Relaxed structures: Fm-3m Ar(100) on I-42m Ag2ZnSnS4(001)

9 cells of Ar(100) on 4 of Ag2ZnSnS4(001), with [01-1] along [100]; the film is strained by −0.7% and −0.7% in the plane and +1.3% along its normal. The learned potential PET-MAD placed the film on the substrate, for up to three pairs of terminations. DFT then relaxed up to 6 Å on each side of the interface, with the rest of the substrate held and the rest of the film rigid, and the same atoms of each slab alone.

The interface (Ag32Ar63S64Sn16Zn16), relaxed in r2SCAN+rVV10:
191
Lattice="10.9014 0 0 0 10.9014 0 0 0 56" pbc="T T F"
Ag 2.716 0.005 7.135
Ag 8.167 0.005 7.135
Ag 2.716 5.455 7.135
Ag 8.167 5.455 7.135
S 1.13 1.625 7.547
S 6.581 1.625 7.547
S 4.308 3.839 7.542
S 9.759 3.839 7.542
S 1.13 7.076 7.547
S 6.581 7.076 7.547
S 4.308 9.29 7.542
S 9.759 9.29 7.542
Zn 2.724 2.728 8.933
Zn 8.174 2.728 8.933
Zn 2.724 8.179 8.933
Zn 8.174 8.179 8.933
Sn 5.448 0.004 8.992
Sn 10.899 0.004 8.992
Sn 5.448 5.455 8.992
Sn 10.899 5.455 8.992
S 4.025 1.396 10.382
S 9.476 1.396 10.382
S 1.422 4.066 10.381
S 6.872 4.066 10.381
S 4.025 6.847 10.382
S 9.476 6.847 10.382
S 1.422 9.516 10.381
S 6.872 9.516 10.381
Ag 2.725 0 12.023
Ag 8.176 0 12.023
Ag 0 2.725 12.023
Ag 5.451 2.725 12.023
Ag 2.725 5.451 12.023
Ag 8.176 5.451 12.023
Ag 0 8.176 12.023
Ag 5.451 8.176 12.023
S 1.328 1.328 13.662
S 6.779 1.328 13.662
S 4.122 4.122 13.662
S 9.573 4.122 13.662
S 1.328 6.779 13.662
S 6.779 6.779 13.662
S 4.122 9.573 13.662
S 9.573 9.573 13.662
Zn 0 0 15.061
Zn 5.451 0 15.061
Sn 2.725 2.725 15.061
Sn 8.176 2.725 15.061
Zn 0 5.451 15.061
Zn 5.451 5.451 15.061
Sn 2.725 8.176 15.061
Sn 8.176 8.176 15.061
S 4.122 1.328 16.46
S 9.573 1.328 16.46
S 1.328 4.122 16.46
S 6.779 4.122 16.46
S 4.122 6.779 16.46
S 9.573 6.779 16.46
S 1.328 9.573 16.46
S 6.779 9.573 16.46
Ag 2.725 0 18.099
Ag 8.176 0 18.099
Ag 0 2.725 18.099
Ag 5.451 2.725 18.099
Ag 2.725 5.451 18.099
Ag 8.176 5.451 18.099
Ag 0 8.176 18.099
Ag 5.451 8.176 18.099
S 1.397 1.397 19.738
S 6.848 1.397 19.738
S 4.054 4.054 19.738
S 9.504 4.054 19.738
S 1.397 6.848 19.738
S 6.848 6.848 19.738
S 4.054 9.504 19.738
S 9.504 9.504 19.738
Sn 0 0 21.137
Sn 5.451 0 21.137
Zn 2.725 2.725 21.137
Zn 8.176 2.725 21.137
Sn 0 5.451 21.137
Sn 5.451 5.451 21.137
Zn 2.725 8.176 21.137
Zn 8.176 8.176 21.137
S 4.054 1.397 22.535
S 9.504 1.397 22.535
S 1.397 4.054 22.535
S 6.848 4.054 22.535
S 4.054 6.848 22.535
S 9.504 6.848 22.535
S 1.397 9.504 22.535
S 6.848 9.504 22.535
Ag 2.725 0 24.175
Ag 8.176 0 24.175
Ag 0 2.725 24.175
Ag 5.451 2.725 24.175
Ag 2.725 5.451 24.175
Ag 8.176 5.451 24.175
Ag 0 8.176 24.175
Ag 5.451 8.176 24.175
S 1.299 1.336 25.833
S 6.753 1.337 25.824
S 4.141 4.105 25.824
S 9.597 4.108 25.827
S 1.296 6.782 25.822
S 6.752 6.785 25.816
S 4.144 9.562 25.82
S 9.602 9.566 25.825
Sn 2.723 2.722 27.224
Sn 8.174 2.722 27.22
Sn 2.721 8.171 27.208
Sn 8.176 8.172 27.205
Zn 5.451 5.445 27.26
Zn 10.9 5.445 27.275
Zn 5.449 10.899 27.267
Zn 10.899 10.899 27.283
S 3.867 6.556 28.643
S 7.037 9.782 28.647
S 3.87 1.107 28.665
S 9.311 1.112 28.675
S 1.582 4.336 28.672
S 7.03 4.338 28.657
S 9.311 6.563 28.655
S 1.587 9.779 28.663
Ag 5.443 8.177 29.15
Ag 5.453 2.721 29.175
Ag 10.898 2.724 29.173
Ag 0 8.168 29.17
Ar 6.837 6.818 31.83
Ar 9.855 9.945 31.941
Ar 3.647 3.739 31.968
Ar 2.641 0.057 32.096
Ar 2.881 7.331 32.095
Ar 6.264 10.751 32.069
Ar 10.432 6.074 32.205
Ar 7.47 3.222 32.272
Ar 0.083 2.579 32.531
Ar 4.536 9.073 34.786
Ar 5.106 1.827 34.889
Ar 5.261 5.475 34.86
Ar 0.878 8.44 34.887
Ar 8.134 8.411 34.869
Ar 8.749 1.112 35.087
Ar 1.66 4.818 35.066
Ar 8.86 4.82 35.202
Ar 1.566 1.113 35.319
Ar 3.293 3.057 37.792
Ar 6.926 3.057 37.792
Ar 10.56 3.057 37.792
Ar 3.293 6.691 37.792
Ar 6.926 6.691 37.792
Ar 10.56 6.691 37.792
Ar 3.293 10.325 37.792
Ar 6.926 10.325 37.792
Ar 10.56 10.325 37.792
Ar 1.476 1.24 40.415
Ar 5.11 1.24 40.415
Ar 8.743 1.24 40.415
Ar 1.476 4.874 40.415
Ar 5.11 4.874 40.415
Ar 8.743 4.874 40.415
Ar 1.476 8.508 40.415
Ar 5.11 8.508 40.415
Ar 8.743 8.508 40.415
Ar 3.293 3.057 43.038
Ar 6.926 3.057 43.038
Ar 10.56 3.057 43.038
Ar 3.293 6.691 43.038
Ar 6.926 6.691 43.038
Ar 10.56 6.691 43.038
Ar 3.293 10.325 43.038
Ar 6.926 10.325 43.038
Ar 10.56 10.325 43.038
Ar 1.458 1.234 45.849
Ar 5.092 1.234 45.849
Ar 8.726 1.234 45.849
Ar 1.458 4.867 45.849
Ar 5.092 4.867 45.849
Ar 8.726 4.867 45.849
Ar 1.458 8.501 45.849
Ar 5.092 8.501 45.849
Ar 8.726 8.501 45.849
Ar 3.234 3.051 48.606
Ar 6.868 3.051 48.606
Ar 10.501 3.051 48.606
Ar 3.234 6.685 48.606
Ar 6.868 6.685 48.606
Ar 10.501 6.685 48.606
Ar 3.234 10.319 48.606
Ar 6.868 10.319 48.606
Ar 10.501 10.319 48.606

The strained slab of Fm-3m Ar(100) alone (Ar63), relaxed in r2SCAN+rVV10:
63
Lattice="10.9014 0 0 0 10.9014 0 0 0 30.72" pbc="T T F"
Ar 6.447 7.197 6.653
Ar 2.995 10.643 6.673
Ar 6.907 3.623 7.278
Ar 2.82 7.041 7.396
Ar 6.631 10.795 7.358
Ar 3.228 3.322 7.462
Ar 9.991 6.663 7.488
Ar 10.323 10.312 7.558
Ar 10.455 3.04 7.814
Ar 4.422 9.347 9.897
Ar 1.802 1.018 10.044
Ar 5.285 5.792 9.952
Ar 7.956 8.427 10.027
Ar 5.424 1.995 10.179
Ar 0.902 8.306 10.294
Ar 1.723 4.698 10.532
Ar 8.841 4.802 10.534
Ar 8.954 1.045 10.561
Ar 3.435 2.95 13.253
Ar 7.069 2.95 13.253
Ar 10.703 2.95 13.253
Ar 3.435 6.584 13.253
Ar 7.069 6.584 13.253
Ar 10.703 6.584 13.253
Ar 3.435 10.218 13.253
Ar 7.069 10.218 13.253
Ar 10.703 10.218 13.253
Ar 1.618 1.133 15.876
Ar 5.252 1.133 15.876
Ar 8.886 1.133 15.876
Ar 1.618 4.767 15.876
Ar 5.252 4.767 15.876
Ar 8.886 4.767 15.876
Ar 1.618 8.401 15.876
Ar 5.252 8.401 15.876
Ar 8.886 8.401 15.876
Ar 3.435 2.95 18.499
Ar 7.069 2.95 18.499
Ar 10.703 2.95 18.499
Ar 3.435 6.584 18.499
Ar 7.069 6.584 18.499
Ar 10.703 6.584 18.499
Ar 3.435 10.218 18.499
Ar 7.069 10.218 18.499
Ar 10.703 10.218 18.499
Ar 1.6 1.126 21.31
Ar 5.234 1.126 21.31
Ar 8.868 1.126 21.31
Ar 1.6 4.76 21.31
Ar 5.234 4.76 21.31
Ar 8.868 4.76 21.31
Ar 1.6 8.394 21.31
Ar 5.234 8.394 21.31
Ar 8.868 8.394 21.31
Ar 3.376 2.944 24.067
Ar 7.01 2.944 24.067
Ar 10.644 2.944 24.067
Ar 3.376 6.578 24.067
Ar 7.01 6.578 24.067
Ar 10.644 6.578 24.067
Ar 3.376 10.211 24.067
Ar 7.01 10.211 24.067
Ar 10.644 10.211 24.067
